Relaxed structures from a DFT study of the Σ13 (320)[001] symmetric tilt grain boundary in rock-salt TiN

They can include metastable forms and reference structures, such as a clean host or a free molecule. Learned potentials proposed many of the starting structures, and made any amorphous part.

The boundary's supercell (126 N and 126 Ti atoms), relaxed in r2SCAN:
252
Lattice="6.3483 -7.6297 0 6.3483 7.6297 0 0 0 25.5731" pbc="T T T"
Ti 3.174 0.785 0.018
Ti 7.406 0.785 0.019
Ti 11.638 0.785 0.019
Ti 5.29 -3.905 0.572
N 7.406 -3.897 0.551
Ti 3.173 3.724 0.572
N 5.289 3.733 0.551
Ti 7.406 3.724 0.573
N 9.522 3.732 0.551
Ti 1.057 -0.96 1.125
N 3.173 -0.999 1.118
Ti 5.29 -0.96 1.126
N 7.406 -0.999 1.118
Ti 9.522 -0.96 1.125
N 11.638 -0.999 1.118
Ti 7.406 -5.634 1.721
Ti 5.29 1.995 1.721
Ti 9.521 1.996 1.721
N 5.289 -5.622 1.756
N 3.174 2.008 1.755
N 7.405 2.008 1.756
N 5.289 -2.752 2.313
N 9.522 -2.752 2.313
Ti 3.173 -2.74 2.344
Ti 7.406 -2.74 2.344
Ti 5.289 4.89 2.345
N 7.405 4.878 2.313
Ti 3.173 0.226 2.802
Ti 7.405 0.226 2.802
Ti 11.638 0.226 2.802
N 1.057 0.203 2.87
N 5.289 0.203 2.871
N 9.522 0.203 2.871
Ti 5.289 -4.501 3.612
N 7.405 -4.45 3.586
Ti 3.173 3.129 3.612
Ti 7.406 3.129 3.613
N 5.289 3.18 3.585
N 9.522 3.18 3.585
Ti 5.289 -1.609 4.03
N 7.406 -1.589 4.05
Ti 9.522 -1.61 4.031
Ti 7.406 6.021 4.03
N 3.173 -1.589 4.05
N 5.289 6.041 4.05
Ti 7.406 -6.308 4.547
Ti 5.29 1.322 4.546
Ti 9.521 1.322 4.547
N 5.289 -6.203 4.666
N 3.173 1.426 4.666
N 7.406 1.426 4.666
N 5.29 -3.296 5.432
N 9.522 -3.296 5.432
N 7.406 4.334 5.432
Ti 3.174 -3.32 5.547
Ti 7.406 -3.32 5.546
Ti 3.173 -0.316 5.549
Ti 7.405 -0.316 5.549
Ti 11.638 -0.316 5.55
Ti 5.29 4.31 5.545
N 1.057 -0.309 5.617
N 5.29 -0.309 5.616
N 9.522 -0.309 5.617
Ti 5.29 -1.76 6.946
Ti 9.522 -1.76 6.946
Ti 7.406 5.87 6.946
N 3.174 -1.804 6.977
N 7.406 -1.804 6.977
N 5.29 5.825 6.978
N 7.406 -4.76 7.174
Ti 5.29 -4.658 7.234
N 5.29 2.87 7.174
N 9.522 2.87 7.174
Ti 3.174 2.973 7.233
Ti 7.406 2.972 7.234
N 1.058 -0.176 8.268
Ti 3.174 -0.186 8.31
N 5.29 -0.176 8.268
Ti 7.406 -0.186 8.31
N 9.523 -0.176 8.268
Ti 11.639 -0.186 8.31
Ti 3.174 -3.056 8.604
N 5.29 -3.103 8.603
Ti 7.406 -3.055 8.604
N 9.523 -3.103 8.603
N 7.406 4.527 8.604
Ti 5.29 4.575 8.605
Ti 7.407 -5.927 8.904
Ti 5.29 1.702 8.905
Ti 9.522 1.702 8.906
N 5.291 -5.99 9.111
N 3.174 1.64 9.111
N 7.406 1.64 9.111
N 3.174 -1.382 9.893
Ti 5.291 -1.378 9.906
N 7.407 -1.382 9.893
Ti 9.523 -1.379 9.906
N 5.291 6.248 9.893
Ti 7.407 6.251 9.906
Ti 5.291 -4.345 10.324
N 7.407 -4.319 10.337
Ti 3.175 3.285 10.325
N 5.291 3.311 10.338
Ti 7.407 3.286 10.324
N 9.523 3.311 10.338
N 1.059 0.396 11.013
Ti 3.175 0.405 11.046
N 5.291 0.396 11.013
Ti 7.407 0.405 11.046
N 9.523 0.396 11.013
Ti 11.639 0.405 11.046
N 5.291 -2.573 11.61
N 9.523 -2.573 11.61
Ti 3.175 -2.544 11.588
Ti 7.407 -2.543 11.588
Ti 5.291 5.087 11.588
N 7.407 5.057 11.61
Ti 7.407 -5.483 12.138
Ti 5.291 2.147 12.139
Ti 9.523 2.147 12.139
N 5.291 -5.464 12.157
N 3.175 2.166 12.157
N 7.407 2.166 12.157
Ti 1.059 -0.785 12.806
N 3.175 -0.799 12.763
Ti 5.291 -0.785 12.805
N 7.407 -0.798 12.763
Ti 9.523 -0.785 12.805
N 11.639 -0.799 12.763
N 3.175 -3.732 13.338
N 7.407 -3.733 13.338
N 5.291 3.897 13.338
Ti 5.291 -3.724 13.359
Ti 9.523 -3.724 13.359
Ti 7.407 3.905 13.359
N 1.059 0.999 13.904
Ti 3.175 0.96 13.912
N 5.291 0.999 13.904
Ti 7.407 0.96 13.913
N 9.523 0.999 13.904
Ti 11.64 0.96 13.912
Ti 3.175 -1.996 14.507
N 5.291 -2.008 14.542
Ti 7.407 -1.995 14.507
N 9.523 -2.008 14.542
Ti 5.291 5.634 14.508
N 7.407 5.622 14.542
N 5.291 -4.878 15.1
Ti 7.408 -4.89 15.131
Ti 5.291 2.74 15.131
Ti 9.523 2.74 15.131
N 3.175 2.752 15.1
N 7.407 2.752 15.1
Ti 1.058 -0.226 15.589
Ti 5.292 -0.226 15.588
Ti 9.523 -0.226 15.588
N 3.175 -0.203 15.657
N 7.407 -0.203 15.657
N 11.639 -0.203 15.657
N 3.175 -3.18 16.372
N 7.407 -3.18 16.372
Ti 5.291 -3.129 16.4
Ti 9.524 -3.129 16.399
N 5.291 4.45 16.372
Ti 7.407 4.501 16.398
Ti 5.291 -6.021 16.816
N 7.407 -6.041 16.837
Ti 3.175 1.61 16.817
N 5.291 1.589 16.837
Ti 7.407 1.609 16.817
N 9.523 1.589 16.837
Ti 3.175 -1.322 17.333
Ti 7.407 -1.322 17.333
Ti 5.291 6.308 17.333
N 5.291 -1.426 17.452
N 9.523 -1.426 17.452
N 7.407 6.203 17.452
N 5.291 -4.334 18.218
N 3.175 3.296 18.219
N 7.407 3.296 18.218
Ti 7.407 -4.31 18.332
Ti 1.059 0.316 18.336
Ti 5.291 0.316 18.336
Ti 9.523 0.316 18.336
Ti 5.291 3.32 18.332
Ti 9.523 3.32 18.333
N 3.175 0.309 18.403
N 7.407 0.309 18.403
N 11.639 0.309 18.404
Ti 5.29 -5.87 19.732
Ti 3.175 1.76 19.732
Ti 7.407 1.76 19.732
N 7.407 -5.825 19.764
N 5.29 1.804 19.764
N 9.522 1.804 19.764
Ti 5.29 -2.972 20.021
Ti 9.522 -2.973 20.02
N 3.174 -2.87 19.96
N 7.406 -2.87 19.961
Ti 7.406 4.658 20.021
N 5.29 4.76 19.961
Ti 1.058 0.186 21.097
N 3.174 0.176 21.055
Ti 5.29 0.186 21.097
N 7.406 0.176 21.055
Ti 9.522 0.186 21.097
N 11.638 0.176 21.055
Ti 7.406 -4.575 21.391
N 5.29 -4.527 21.39
N 3.174 3.103 21.39
Ti 5.29 3.055 21.391
N 7.406 3.103 21.39
Ti 9.522 3.056 21.391
Ti 3.174 -1.702 21.692
Ti 7.406 -1.702 21.691
Ti 5.29 5.927 21.691
N 5.29 -1.64 21.898
N 9.522 -1.64 21.898
N 7.406 5.99 21.898
Ti 5.29 -6.251 22.693
N 7.406 -6.248 22.679
Ti 3.174 1.379 22.692
N 5.29 1.382 22.679
Ti 7.406 1.378 22.693
N 9.522 1.382 22.679
N 3.174 -3.311 23.124
Ti 5.29 -3.286 23.11
N 7.406 -3.311 23.124
Ti 9.522 -3.285 23.111
N 5.29 4.319 23.124
Ti 7.406 4.345 23.111
Ti 1.058 -0.405 23.832
N 3.174 -0.396 23.799
Ti 5.29 -0.405 23.833
N 7.406 -0.396 23.799
Ti 9.522 -0.405 23.833
N 11.638 -0.396 23.8
N 5.29 -5.057 24.396
Ti 7.406 -5.087 24.374
Ti 5.29 2.543 24.374
Ti 9.522 2.544 24.374
N 3.174 2.573 24.396
N 7.406 2.573 24.396
N 5.289 -2.166 24.943
N 9.522 -2.166 24.944
Ti 3.173 -2.147 24.926
Ti 7.406 -2.147 24.925
Ti 5.289 5.483 24.925
N 7.406 5.464 24.943
N 1.057 0.799 25.549
N 5.29 0.798 25.549
N 9.522 0.799 25.549

The cleaved cell (42 N and 42 Ti atoms), relaxed in r2SCAN:
84
Lattice="4.2322 0 0 -2.1161 7.6297 0 0 0 38.5731" pbc="T T F"
N -1.056 4.001 6.5
Ti 1.06 4.041 6.685
N 1.06 5.744 7.585
Ti -1.056 5.675 7.745
N 1.06 2.779 8.145
Ti 3.176 2.882 8.228
N -1.056 7.431 8.779
Ti 1.06 7.331 8.876
N -1.056 4.52 9.387
Ti 1.06 4.515 9.436
Ti 1.06 1.565 9.79
N 3.176 1.56 9.906
Ti -1.056 6.262 10.601
N 1.06 6.291 10.567
N 1.06 3.305 11.134
Ti 3.176 3.314 11.126
N 1.06 0.405 11.696
Ti 3.176 0.428 11.701
N -1.056 5.079 12.328
Ti 1.06 5.113 12.306
Ti 1.06 2.149 12.883
N 3.176 2.167 12.894
Ti -1.056 6.847 13.498
N 1.06 6.853 13.477
Ti -1.056 3.927 14.107
N 1.06 3.923 14.064
N 1.06 1.01 14.632
Ti 3.176 0.968 14.64
N -1.056 5.646 15.261
Ti 1.06 5.661 15.253
N 3.176 2.773 15.826
Ti 1.06 2.77 15.865
Ti -1.056 7.422 16.302
N 1.06 7.442 16.386
Ti -1.056 4.514 17.131
N 1.06 4.466 17.106
Ti 3.176 1.616 17.531
N 1.06 1.606 17.563
Ti 1.06 6.326 18.064
N -1.056 6.228 18.171
N 3.176 3.314 18.943
Ti 1.06 0.338 19.065
N 3.176 0.329 19.131
Ti 1.06 3.352 19.054
N 1.06 1.832 20.487
Ti 3.176 1.781 20.456
N 1.06 4.781 20.69
Ti -1.056 4.685 20.767
Ti 1.06 0.211 21.824
N 3.176 0.195 21.779
Ti 1.06 3.078 22.116
N 3.176 3.124 22.119
Ti 1.06 5.954 22.422
N -1.056 6.009 22.632
N 1.06 1.395 23.404
Ti 3.176 1.415 23.406
N 1.06 4.338 23.856
Ti -1.056 4.361 23.851
N 1.06 7.257 24.539
Ti -1.056 7.235 24.567
Ti 1.06 2.552 25.078
N 3.176 2.594 25.124
N -1.056 5.491 25.671
Ti 1.06 5.488 25.662
N 1.06 0.794 26.265
Ti 3.176 0.829 26.323
N 1.06 3.752 26.872
Ti 3.176 3.784 26.854
N 1.06 6.643 27.436
Ti -1.056 6.654 27.44
Ti 1.06 1.984 27.975
N 3.176 2.015 28.024
N -1.056 4.907 28.664
Ti 1.06 4.912 28.781
N 1.06 0.23 29.191
Ti 3.176 0.222 29.154
Ti 3.176 3.05 29.702
N 1.06 3.148 29.807
Ti -1.056 6.218 30.347
N 1.06 6.118 30.436
Ti 1.06 1.393 30.831
N 3.176 1.455 30.989
Ti 1.06 7.38 31.89
N -1.056 7.344 32.074
